Relaxed structures from a DFT study of gaseous Ru(NH2)2; name: diamidoruthenium

They can include metastable forms and fragments. An ion may have rearranged or come apart. Learned potentials proposed many of the starting structures.

The neutral form of Ru(NH2)2 (4 H, 2 N and 1 Ru atoms, triplet), relaxed in ωB97X-D3(BJ):
7
pbc="F F F"
Ru -0.535 -0.72 -0.2
N -1.43 0.74 0.565
H -1.648 1.579 0.041
H -1.361 0.966 1.55
N 1.279 -0.943 -0.622
H 1.982 -1.126 0.085
H 1.713 -0.495 -1.42

The cation of Ru(NH2)2 (4 H, 2 N and 1 Ru atoms, charge +1, doublet), relaxed in ωB97X-D3(BJ):
7
pbc="F F F"
Ru -0.371 -0.992 -0.119
N -1.343 0.333 0.633
H -1.867 1.015 0.09
H -1.249 0.608 1.608
N 1.284 -0.493 -0.652
H 2.08 -0.445 -0.021
H 1.466 -0.028 -1.538
